Relaxed structures from a DFT study of Cl substituting for Si at the coincidence interface of Si-terminated CoSi2(111) with Ru(0001)

They can include metastable forms and reference structures, such as a clean host or a free molecule. Learned potentials proposed many of the starting structures, and made any amorphous part.

A periodic cell (ClCo35Ru52Si69), relaxed in r2SCAN with the first 34 atoms held:
157
Lattice="9.3964 3.255 0 -7.5171 6.51 0 5.6379 -1.085 23.7908" pbc="T T T"
Ru 3.912 2.855 18.976
Ru 2.38 4.944 18.976
Ru 4.955 5.226 18.976
Ru 8.289 0.727 19.127
Ru 1.214 2.445 19.085
Ru 6.659 3.095 19.085
Ru 12.126 3.571 19.127
Ru 7.745 5.472 19.127
Ru 3.374 7.486 19.085
Ru 5.478 0.576 19.239
Ru -0.377 4.727 19.239
Ru 6.146 7.722 19.239
Ru 9.387 3.257 19.702
Si 7.393 1.989 21.032
Si 11.482 2.164 21.032
Si -1.889 5.427 21.043
Si 9.285 5.617 21.032
Si 3.792 1.95 21.06
Si 1.656 5.5 21.06
Si 5.798 5.575 21.06
Co 3.749 4.342 21.362
Co 9.461 1.158 21.522
Co 7.531 4.242 21.522
Co 11.167 4.371 21.522
Co 5.596 1.034 21.928
Co -0.04 4.396 21.928
Co 5.69 7.596 21.928
Si 1.897 3.27 22.482
Si 5.603 3.274 22.482
Si 9.387 3.257 22.494
Si 3.747 6.482 22.482
Si 7.528 0.05 22.628
Si 13.093 3.25 22.628
Si 7.539 6.47 22.628
Si -1.862 5.437 0.123
Si 3.796 2.195 0.17
Si 1.899 5.414 0.171
Si 5.636 5.45 0.173
Si 0.024 2.184 0.364
Si -5.609 5.441 0.364
Si 0.03 8.693 0.366
Co -3.686 4.341 0.974
Co 0.012 4.399 0.971
Co 3.782 4.356 0.961
Co -1.887 7.577 0.969
Co 1.947 1.123 1.078
Co 7.503 4.376 1.076
Co 1.911 7.562 1.075
Si 5.635 3.247 1.772
Si -1.829 3.294 1.813
Si 1.907 3.308 1.778
Si 9.43 3.27 1.815
Si -3.712 6.499 1.815
Si 0.002 6.526 1.802
Si 3.827 6.513 1.787
Si -3.68 4.365 3.308
Si 0.071 4.373 3.302
Si 3.828 4.375 3.287
Si -1.816 7.623 3.301
Si 1.968 1.108 3.363
Si 7.595 4.378 3.359
Si 1.952 7.62 3.357
Co -1.798 3.296 4.105
Co 1.963 3.291 4.065
Co 5.703 3.294 4.059
Co 9.478 3.282 4.098
Co -3.663 6.526 4.114
Co 0.061 6.536 4.09
Co 3.841 6.537 4.079
Si 0.09 2.208 4.834
Si 7.584 2.2 4.818
Si 1.959 5.455 4.84
Si 3.845 2.201 4.853
Si -1.79 5.448 4.901
Si 5.717 5.461 4.858
Si 3.848 8.707 4.857
Si -1.777 3.299 6.396
Si 2.027 3.296 6.365
Si 5.74 3.328 6.352
Si 9.517 3.302 6.378
Si 0.107 6.52 6.377
Si -3.598 6.552 6.405
Si 3.872 6.567 6.376
Co 0.139 2.237 7.122
Co 7.594 2.193 7.1
Co 2.004 5.45 7.143
Co 3.918 2.223 7.169
Co -1.74 5.435 7.239
Co 5.726 5.491 7.177
Co 3.922 8.748 7.166
Si 7.624 4.378 7.826
Si 1.998 7.665 7.808
Si 2.02 1.164 7.913
Si 5.777 1.078 7.97
Si 0.157 4.38 8.005
Si 3.88 4.394 7.987
Si 5.773 7.633 8.024
Si 0.041 2.176 9.334
Si 7.607 2.18 9.348
Si 4.046 2.181 9.393
Si 2.04 5.636 9.361
Si 3.936 8.818 9.416
Si -1.688 5.416 9.517
Si 5.751 5.478 9.462
Co 2.039 7.778 10.047
Co 7.643 4.332 10.068
Co 2.049 1.248 10.225
Co 5.757 1.024 10.435
Co 0.182 4.432 10.419
Co 3.933 4.453 10.361
Co 5.845 7.612 10.449
Si 3.783 -0.002 10.921
Si 5.949 3.227 10.938
Cl 2.089 3.34 10.859
Si 3.825 6.762 10.913
Si 9.501 3.351 10.961
Si 7.722 6.394 10.959
Si 0.305 6.736 10.991
Ru -1.925 5.454 12.406
Ru 7.849 3.946 12.747
Ru 1.978 8.103 12.731
Ru 4.029 1.189 12.905
Ru 6.713 1.445 12.859
Ru -0.304 3.206 12.939
Ru 10.667 4.178 12.89
Ru 6.258 6.224 12.877
Ru 4.749 8.382 12.852
Ru 5.066 3.732 12.983
Ru 0.804 5.566 12.955
Ru 3.551 5.812 12.982
Ru 2.381 3.379 13.079
Ru 2.719 0.226 14.939
Ru 5.483 0.453 14.935
Ru 6.657 2.999 14.92
Ru 9.342 3.226 14.895
Ru 7.762 5.505 14.922
Ru 0.679 7.255 14.923
Ru 3.403 7.546 14.916
Ru 6.214 7.798 14.924
Ru 1.071 2.431 15.007
Ru 3.892 2.704 15.022
Ru -0.525 4.751 15.002
Ru 2.234 5.002 15.035
Ru 5.051 5.299 15.001
Ru 9.493 1.699 17.039
Ru 2.405 3.372 16.978
Ru 5.236 3.672 16.96
Ru 7.961 3.909 17.037
Ru 3.57 5.981 16.964
Ru 6.356 6.228 17.045
Ru 4.066 1.12 17.054
Ru 6.777 1.423 17.074
Ru -0.33 3.16 17.094
Ru 10.63 4.106 17.069
Ru -1.913 5.428 17.125
Ru 0.784 5.674 17.055
Ru 4.743 8.427 17.077

A periodic cell (ClCo35Ru52Si69), relaxed in r2SCAN with the first 34 atoms held:
157
Lattice="9.3964 3.255 0 -7.5171 6.51 0 5.6379 -1.085 23.7908" pbc="T T T"
Ru 3.912 2.855 18.976
Ru 2.38 4.944 18.976
Ru 4.955 5.226 18.976
Ru 8.289 0.727 19.127
Ru 1.214 2.445 19.085
Ru 6.659 3.095 19.085
Ru 12.126 3.571 19.127
Ru 7.745 5.472 19.127
Ru 3.374 7.486 19.085
Ru 5.478 0.576 19.239
Ru -0.377 4.727 19.239
Ru 6.146 7.722 19.239
Ru 9.387 3.257 19.702
Si 7.393 1.989 21.032
Si 11.482 2.164 21.032
Si -1.889 5.427 21.043
Si 9.285 5.617 21.032
Si 3.792 1.95 21.06
Si 1.656 5.5 21.06
Si 5.798 5.575 21.06
Co 3.749 4.342 21.362
Co 9.461 1.158 21.522
Co 7.531 4.242 21.522
Co 11.167 4.371 21.522
Co 5.596 1.034 21.928
Co -0.04 4.396 21.928
Co 5.69 7.596 21.928
Si 1.897 3.27 22.482
Si 5.603 3.274 22.482
Si 9.387 3.257 22.494
Si 3.747 6.482 22.482
Si 7.528 0.05 22.628
Si 13.093 3.25 22.628
Si 7.539 6.47 22.628
Si -1.888 5.429 0.124
Si 3.771 2.187 0.169
Si 1.871 5.403 0.17
Si 5.607 5.442 0.171
Si -0.011 2.173 0.363
Si -5.646 5.433 0.364
Si -0.011 8.681 0.362
Co -3.724 4.336 0.972
Co 3.749 4.343 0.959
Co -0.021 4.386 0.971
Co -1.924 7.565 0.974
Co 1.912 1.114 1.076
Co 7.462 4.364 1.073
Co 1.87 7.55 1.069
Si 5.594 3.234 1.789
Si -1.875 3.282 1.802
Si 1.866 3.296 1.786
Si 9.386 3.257 1.804
Si -3.756 6.488 1.822
Si -0.041 6.511 1.802
Si 3.783 6.497 1.777
Si -0.004 4.342 3.301
Si 3.751 4.342 3.282
Si -3.763 4.352 3.303
Si -1.895 7.596 3.304
Si 1.869 7.589 3.347
Si 1.883 1.093 3.358
Si 7.498 4.344 3.352
Co -1.894 3.265 4.089
Co 1.89 3.265 4.084
Co 5.607 3.257 4.086
Co 9.39 3.257 4.08
Co -3.758 6.521 4.129
Co -0.02 6.501 4.092
Co 3.755 6.499 4.065
Si -0.008 2.18 4.811
Si 7.5 2.166 4.798
Si 3.752 8.675 4.813
Si 3.754 2.178 4.918
Si -1.888 5.421 4.873
Si 1.868 5.429 4.86
Si 5.627 5.428 4.864
Si 3.746 6.511 6.344
Si -1.912 3.267 6.377
Si 1.891 3.269 6.364
Si 5.628 3.27 6.37
Si 9.401 3.26 6.352
Si -3.726 6.548 6.413
Si -0.018 6.479 6.381
Co -0.005 2.23 7.095
Co 7.496 2.151 7.075
Co 3.808 8.653 7.103
Co -1.891 5.399 7.19
Co 1.856 5.405 7.196
Co 5.611 5.435 7.203
Co 3.779 2.224 7.267
Si 1.818 1.047 7.786
Si 7.522 4.331 7.804
Si 1.884 7.604 7.81
Si 5.681 1.031 7.949
Si 3.739 4.482 7.867
Si -0.012 4.376 8.022
Si 5.662 7.566 8.022
Si 7.493 2.115 9.316
Si -0.005 2.216 9.323
Si -1.904 5.445 9.448
Si 3.863 8.739 9.353
Cl 3.692 2.506 9.507
Si 5.605 5.394 9.524
Si 1.905 5.456 9.507
Co 7.596 4.287 10.019
Co 1.952 7.724 10.021
Co 1.882 1.141 10.074
Co 5.726 0.946 10.505
Co -0.071 4.507 10.473
Co 5.77 7.545 10.482
Co 3.717 4.489 10.688
Si 9.471 3.305 10.918
Si 3.713 6.789 10.942
Si 3.613 -0.042 10.974
Si 7.626 6.293 10.957
Si 0.232 6.745 10.993
Si 1.439 3.052 11.141
Si 6.125 3.119 11.112
Ru -1.905 5.418 12.445
Ru 7.906 3.961 12.738
Ru 2.015 8.113 12.726
Ru 1.348 0.961 12.784
Ru 4.106 1.188 12.899
Ru 6.745 1.422 12.899
Ru -0.308 3.226 12.895
Ru 0.834 5.582 12.935
Ru 6.283 6.238 12.919
Ru 4.774 8.369 12.876
Ru 2.561 3.473 13.034
Ru 5.097 3.741 13.019
Ru 3.58 5.826 13.014
Ru 2.746 0.245 14.924
Ru 6.703 3.013 14.945
Ru 9.385 3.253 14.876
Ru 7.793 5.508 14.935
Ru 0.717 7.261 14.933
Ru 3.421 7.572 14.942
Ru 5.498 0.454 14.96
Ru 1.115 2.457 14.959
Ru 3.927 2.686 15.034
Ru -0.495 4.77 14.984
Ru 2.248 5.018 15.037
Ru 5.078 5.314 15.028
Ru 6.232 7.806 14.96
Ru 9.507 1.723 17.049
Ru 2.419 3.374 16.969
Ru 5.252 3.671 16.968
Ru 7.994 3.917 17.046
Ru 10.656 4.128 17.045
Ru 3.578 5.988 16.97
Ru 4.073 1.118 17.063
Ru 6.792 1.424 17.081
Ru -0.306 3.165 17.083
Ru -1.895 5.428 17.131
Ru 0.794 5.674 17.064
Ru 6.373 6.234 17.059
Ru 4.752 8.438 17.079

A periodic cell (ClCo35Ru52Si69), relaxed in r2SCAN with the first 34 atoms held:
157
Lattice="9.3964 3.255 0 -7.5171 6.51 0 5.6379 -1.085 23.7908" pbc="T T T"
Ru 3.912 2.855 18.976
Ru 2.38 4.944 18.976
Ru 4.955 5.226 18.976
Ru 8.289 0.727 19.127
Ru 1.214 2.445 19.085
Ru 6.659 3.095 19.085
Ru 12.126 3.571 19.127
Ru 7.745 5.472 19.127
Ru 3.374 7.486 19.085
Ru 5.478 0.576 19.239
Ru -0.377 4.727 19.239
Ru 6.146 7.722 19.239
Ru 9.387 3.257 19.702
Si 7.393 1.989 21.032
Si 11.482 2.164 21.032
Si -1.889 5.427 21.043
Si 9.285 5.617 21.032
Si 3.792 1.95 21.06
Si 1.656 5.5 21.06
Si 5.798 5.575 21.06
Co 3.749 4.342 21.362
Co 9.461 1.158 21.522
Co 7.531 4.242 21.522
Co 11.167 4.371 21.522
Co 5.596 1.034 21.928
Co -0.04 4.396 21.928
Co 5.69 7.596 21.928
Si 1.897 3.27 22.482
Si 5.603 3.274 22.482
Si 9.387 3.257 22.494
Si 3.747 6.482 22.482
Si 7.528 0.05 22.628
Si 13.093 3.25 22.628
Si 7.539 6.47 22.628
Si -1.889 5.428 0.125
Si 3.77 2.186 0.171
Si 1.869 5.404 0.173
Si 5.607 5.44 0.172
Si -0.014 2.174 0.364
Si -5.646 5.433 0.365
Si -0.008 8.68 0.364
Co -3.724 4.331 0.973
Co 3.748 4.341 0.963
Co -0.025 4.387 0.974
Co -1.921 7.563 0.974
Co 1.91 1.116 1.077
Co 7.462 4.364 1.077
Co 1.872 7.549 1.076
Si 5.595 3.232 1.786
Si -1.877 3.281 1.813
Si 1.863 3.297 1.786
Si 9.385 3.257 1.811
Si -3.756 6.487 1.812
Si -0.038 6.512 1.813
Si 3.784 6.495 1.785
Si -3.765 4.344 3.306
Si -0.012 4.347 3.306
Si 3.749 4.343 3.29
Si -1.891 7.595 3.306
Si 1.878 1.093 3.36
Si 7.499 4.351 3.36
Si 1.868 7.59 3.36
Co -1.896 3.27 4.107
Co 1.877 3.273 4.079
Co 5.611 3.258 4.079
Co 9.386 3.258 4.089
Co -3.757 6.513 4.106
Co -0.017 6.501 4.107
Co 3.756 6.498 4.078
Si -0.007 2.182 4.819
Si 7.496 2.171 4.819
Si 3.753 8.673 4.819
Si 3.745 2.176 4.885
Si -1.891 5.428 4.891
Si 1.873 5.427 4.885
Si 5.625 5.422 4.884
Si -1.924 3.274 6.392
Si 1.895 3.278 6.376
Si 5.599 3.272 6.376
Si 9.387 3.259 6.366
Si -3.738 6.538 6.392
Si -0.003 6.476 6.392
Si 3.752 6.482 6.375
Co 7.457 2.139 7.097
Co -0.015 2.233 7.098
Co 3.803 8.657 7.097
Co 3.753 2.203 7.227
Co -1.889 5.429 7.221
Co 1.893 5.409 7.227
Co 5.6 5.417 7.226
Si 1.848 1.083 7.829
Si 7.521 4.326 7.829
Si 1.876 7.618 7.829
Si 5.572 1.066 7.998
Si -0.001 4.401 7.997
Si 5.674 7.56 7.997
Si 3.748 4.343 8.08
Si 7.391 2.069 9.317
Si -0.043 2.324 9.318
Si 3.897 8.636 9.317
Si 3.702 2.182 9.513
Si -1.889 5.428 9.486
Si 5.644 5.383 9.512
Si 1.901 5.466 9.513
Co 1.748 1.06 10.059
Co 7.591 4.253 10.06
Co 1.905 7.721 10.06
Co 5.514 1.008 10.459
Co -0.021 4.482 10.459
Co 5.754 7.538 10.458
Co 3.749 4.345 10.608
Si 1.693 3.115 10.935
Si 5.838 3.176 10.934
Si 3.712 6.738 10.935
Si 3.513 -0.003 10.973
Si 7.63 6.312 10.974
Si 0.105 6.719 10.974
Cl 9.384 3.256 11.146
Ru -1.89 5.43 12.279
Ru 1.41 1.009 12.779
Ru 7.8 3.986 12.778
Ru 2.03 8.031 12.778
Ru 4.123 1.194 12.913
Ru 6.72 1.448 12.868
Ru -0.244 3.216 12.868
Ru 0.834 5.588 12.914
Ru 6.285 6.243 12.914
Ru 4.767 8.363 12.868
Ru 2.542 3.456 13.02
Ru 5.118 3.742 13.019
Ru 3.582 5.829 13.02
Ru 2.74 0.249 14.922
Ru 1.124 2.443 14.945
Ru 6.705 3.016 14.944
Ru 9.385 3.256 14.89
Ru 7.797 5.513 14.922
Ru 0.709 7.26 14.922
Ru 3.418 7.565 14.944
Ru 5.504 0.447 14.956
Ru 3.923 2.704 15.03
Ru -0.501 4.769 14.959
Ru 2.244 5.008 15.031
Ru 5.078 5.311 15.031
Ru 6.244 7.81 14.956
Ru 9.506 1.72 17.048
Ru 2.413 3.374 16.969
Ru 5.254 3.671 16.968
Ru 7.992 3.921 17.047
Ru 10.655 4.13 17.049
Ru 3.576 5.984 16.97
Ru 4.073 1.116 17.057
Ru 6.789 1.42 17.08
Ru -0.305 3.17 17.08
Ru -1.889 5.428 17.131
Ru 0.792 5.674 17.056
Ru 6.377 6.237 17.055
Ru 4.758 8.439 17.081

A periodic cell (ClCo35Ru52Si69), relaxed in r2SCAN with the first 34 atoms held:
157
Lattice="9.3964 3.255 0 -7.5171 6.51 0 5.6379 -1.085 23.7908" pbc="T T T"
Ru 3.912 2.855 18.976
Ru 2.38 4.944 18.976
Ru 4.955 5.226 18.976
Ru 8.289 0.727 19.127
Ru 1.214 2.445 19.085
Ru 6.659 3.095 19.085
Ru 12.126 3.571 19.127
Ru 7.745 5.472 19.127
Ru 3.374 7.486 19.085
Ru 5.478 0.576 19.239
Ru -0.377 4.727 19.239
Ru 6.146 7.722 19.239
Ru 9.387 3.257 19.702
Si 7.393 1.989 21.032
Si 11.482 2.164 21.032
Si -1.889 5.427 21.043
Si 9.285 5.617 21.032
Si 3.792 1.95 21.06
Si 1.656 5.5 21.06
Si 5.798 5.575 21.06
Co 3.749 4.342 21.362
Co 9.461 1.158 21.522
Co 7.531 4.242 21.522
Co 11.167 4.371 21.522
Co 5.596 1.034 21.928
Co -0.04 4.396 21.928
Co 5.69 7.596 21.928
Si 1.897 3.27 22.482
Si 5.603 3.274 22.482
Si 9.387 3.257 22.494
Si 3.747 6.482 22.482
Si 7.528 0.05 22.628
Si 13.093 3.25 22.628
Si 7.539 6.47 22.628
Si -1.889 5.423 0.124
Si 3.77 2.18 0.171
Si 1.868 5.4 0.171
Si 5.606 5.435 0.171
Si -0.012 2.169 0.368
Si -5.646 5.426 0.365
Si -0.008 8.677 0.364
Co -3.723 4.324 0.973
Co 3.744 4.335 0.959
Co -0.024 4.382 0.978
Co -1.919 7.558 0.971
Co 1.91 1.109 1.078
Co 7.464 4.361 1.076
Co 1.871 7.545 1.075
Si 5.594 3.228 1.776
Si -1.875 3.276 1.82
Si 1.861 3.29 1.79
Si 9.385 3.252 1.815
Si -3.754 6.479 1.808
Si -0.039 6.507 1.814
Si 3.783 6.489 1.777
Si -3.764 4.334 3.305
Si -0.011 4.333 3.313
Si 3.742 4.333 3.285
Si -1.888 7.589 3.301
Si 1.878 1.081 3.362
Si 7.504 4.347 3.361
Si 1.863 7.587 3.356
Co -1.896 3.26 4.121
Co 1.875 3.253 4.09
Co 5.612 3.256 4.063
Co 9.385 3.254 4.096
Co -3.75 6.503 4.102
Co -0.016 6.492 4.111
Co 3.746 6.49 4.065
Si 7.492 2.161 4.815
Si 3.756 8.663 4.812
Si -0.01 2.177 4.854
Si 3.749 2.167 4.873
Si -1.882 5.414 4.893
Si 1.869 5.409 4.879
Si 5.618 5.423 4.873
Si 5.596 3.274 6.343
Si 1.889 3.245 6.388
Si 9.386 3.217 6.36
Si -1.914 3.266 6.415
Si -3.71 6.521 6.38
Si 0.001 6.45 6.406
Si 3.728 6.481 6.356
Co 7.46 2.12 7.102
Co -0.016 2.176 7.119
Co 3.799 8.642 7.095
Co 3.806 2.208 7.217
Co -1.893 5.426 7.228
Co 1.898 5.374 7.217
Co 5.561 5.448 7.215
Si 1.986 1.03 7.752
Si 7.379 4.272 7.752
Si 1.876 7.583 7.817
Si 5.603 1.063 8.038
Si -0.004 4.423 8.034
Si 5.655 7.585 8.021
Si 3.751 4.34 8.084
Cl -0.05 1.811 9.215
Si 3.818 8.677 9.346
Si 7.484 2.105 9.351
Si 3.739 2.218 9.524
Si -1.875 5.431 9.501
Si 1.893 5.414 9.517
Si 5.612 5.44 9.52
Co 1.801 1.083 10.022
Co 7.53 4.279 10.031
Co 1.92 7.67 10.038
Co 5.554 1.036 10.485
Co -0.028 4.588 10.532
Co 5.714 7.615 10.47
Co 3.768 4.36 10.639
Si 5.856 3.211 10.935
Si 3.706 6.744 10.939
Si 3.504 0.06 10.974
Si 1.682 3.155 10.951
Si 7.598 6.393 10.966
Si 0.141 6.763 11.003
Si 9.388 3.158 11.088
Ru -1.898 5.443 12.355
Ru 1.378 0.981 12.735
Ru -0.249 3.211 12.828
Ru 7.854 3.974 12.757
Ru 2.023 8.037 12.777
Ru 4.13 1.208 12.927
Ru 6.718 1.459 12.883
Ru 0.847 5.587 12.933
Ru 6.282 6.249 12.915
Ru 4.764 8.376 12.871
Ru 2.553 3.465 13.028
Ru 5.125 3.741 13.023
Ru 3.59 5.828 13.024
Ru 2.741 0.249 14.915
Ru 1.116 2.453 14.937
Ru 6.71 3.017 14.947
Ru 9.389 3.26 14.867
Ru -0.493 4.753 14.949
Ru 7.805 5.526 14.917
Ru 0.698 7.26 14.935
Ru 3.437 7.568 14.95
Ru 5.511 0.455 14.966
Ru 3.924 2.703 15.039
Ru 2.247 5.013 15.038
Ru 5.086 5.309 15.034
Ru 6.234 7.81 14.958
Ru 9.509 1.723 17.041
Ru 2.412 3.373 16.968
Ru 5.256 3.673 16.97
Ru 7.995 3.926 17.04
Ru 10.659 4.133 17.039
Ru 3.578 5.985 16.971
Ru 4.073 1.116 17.058
Ru 6.793 1.426 17.084
Ru -0.302 3.165 17.079
Ru -1.888 5.426 17.128
Ru 0.791 5.671 17.059
Ru 6.379 6.238 17.056
Ru 4.754 8.444 17.084

A periodic cell (ClCo35Ru52Si69), relaxed in r2SCAN with the first 34 atoms held:
157
Lattice="9.3964 3.255 0 -7.5171 6.51 0 5.6379 -1.085 23.7908" pbc="T T T"
Ru 3.912 2.855 18.976
Ru 2.38 4.944 18.976
Ru 4.955 5.226 18.976
Ru 8.289 0.727 19.127
Ru 1.214 2.445 19.085
Ru 6.659 3.095 19.085
Ru 12.126 3.571 19.127
Ru 7.745 5.472 19.127
Ru 3.374 7.486 19.085
Ru 5.478 0.576 19.239
Ru -0.377 4.727 19.239
Ru 6.146 7.722 19.239
Ru 9.387 3.257 19.702
Si 7.393 1.989 21.032
Si 11.482 2.164 21.032
Si -1.889 5.427 21.043
Si 9.285 5.617 21.032
Si 3.792 1.95 21.06
Si 1.656 5.5 21.06
Si 5.798 5.575 21.06
Co 3.749 4.342 21.362
Co 9.461 1.158 21.522
Co 7.531 4.242 21.522
Co 11.167 4.371 21.522
Co 5.596 1.034 21.928
Co -0.04 4.396 21.928
Co 5.69 7.596 21.928
Si 1.897 3.27 22.482
Si 5.603 3.274 22.482
Si 9.387 3.257 22.494
Si 3.747 6.482 22.482
Si 7.528 0.05 22.628
Si 13.093 3.25 22.628
Si 7.539 6.47 22.628
Si -1.89 5.428 0.12
Si 3.772 2.183 0.167
Si 1.867 5.402 0.167
Si 5.608 5.443 0.167
Si -0.012 2.174 0.361
Si -5.646 5.43 0.362
Si -0.01 8.681 0.361
Co -3.723 4.333 0.972
Co 3.748 4.341 0.951
Co -0.027 4.387 0.973
Co -1.92 7.562 0.973
Co 1.914 1.112 1.071
Co 7.462 4.37 1.071
Co 1.867 7.545 1.07
Si 5.595 3.233 1.769
Si -1.878 3.283 1.822
Si 1.864 3.296 1.768
Si 9.385 3.256 1.789
Si -3.753 6.486 1.821
Si -0.04 6.509 1.823
Si 3.783 6.494 1.768
Si 1.892 1.085 3.347
Si -3.76 4.343 3.301
Si 3.749 4.342 3.27
Si -0.015 4.351 3.301
Si 7.499 4.364 3.346
Si -1.894 7.59 3.301
Si 1.855 7.579 3.346
Co -1.894 3.283 4.129
Co 1.876 3.269 4.053
Co 5.613 3.257 4.055
Co 9.386 3.256 4.053
Co -3.745 6.502 4.128
Co -0.032 6.495 4.129
Co 3.755 6.498 4.052
Si -0.001 2.172 4.786
Si 7.499 2.177 4.787
Si 3.744 8.67 4.786
Si 3.748 2.177 4.853
Si -1.891 5.427 4.947
Si 1.873 5.422 4.852
Si 5.621 5.423 4.853
Si 1.882 3.264 6.341
Si 5.616 3.267 6.343
Si 9.386 3.257 6.327
Si 3.748 6.499 6.34
Si -1.934 3.274 6.413
Si -3.733 6.544 6.413
Si 0 6.466 6.413
Co 7.492 2.148 7.059
Co -0.024 2.195 7.057
Co 3.776 8.681 7.057
Co 3.75 2.233 7.183
Co 1.921 5.394 7.181
Co 5.573 5.4 7.183
Co -1.89 5.427 7.29
Si 1.859 1.098 7.78
Si 7.5 4.327 7.78
Si 1.884 7.598 7.781
Si 5.603 1.179 7.891
Si 0.08 4.316 7.888
Si 5.558 7.532 7.891
Si 3.748 4.341 8.085
Si 7.456 2.066 9.312
Si -0.08 2.271 9.31
Si 3.863 8.693 9.309
Si 3.726 2.193 9.486
Si 1.897 5.436 9.484
Si 5.62 5.401 9.485
Cl -1.89 5.428 9.588
Co 1.731 1.098 9.994
Co 7.565 4.221 9.995
Co 1.944 7.709 9.995
Co 5.555 1.061 10.396
Co 0.002 4.418 10.394
Co 5.684 7.55 10.394
Co 3.748 4.343 10.618
Si 1.679 3.115 10.921
Si 5.844 3.166 10.92
Si 3.717 6.746 10.92
Si 9.385 3.255 10.99
Si 3.362 0.077 11.057
Si 7.633 6.147 11.056
Si 0.244 6.805 11.056
Ru 1.382 0.96 12.712
Ru 7.857 3.985 12.711
Ru 2.004 8.079 12.712
Ru 4.152 1.202 12.941
Ru 6.713 1.434 12.892
Ru -0.254 3.23 12.891
Ru -1.889 5.426 12.891
Ru 0.829 5.561 12.94
Ru 6.264 6.261 12.94
Ru 4.785 8.362 12.892
Ru 2.542 3.462 13.006
Ru 5.112 3.739 13.005
Ru 3.588 5.825 13.006
Ru 2.728 0.246 14.93
Ru 1.124 2.439 14.933
Ru 6.708 3.018 14.933
Ru 9.387 3.255 14.851
Ru 7.804 5.504 14.931
Ru 0.715 7.271 14.931
Ru 3.415 7.566 14.933
Ru 5.515 0.465 14.99
Ru 3.921 2.711 15.028
Ru -0.49 4.751 14.99
Ru 2.252 5.006 15.029
Ru 5.073 5.304 15.029
Ru 6.224 7.807 14.99
Ru 9.507 1.722 17.047
Ru 2.411 3.372 16.969
Ru 5.257 3.668 16.969
Ru 7.995 3.92 17.045
Ru 10.654 4.13 17.047
Ru 3.577 5.987 16.969
Ru 4.064 1.126 17.055
Ru 6.798 1.435 17.082
Ru -0.295 3.156 17.083
Ru 0.805 5.678 17.055
Ru 6.375 6.225 17.055
Ru 4.742 8.438 17.083
Ru -1.889 5.428 17.154
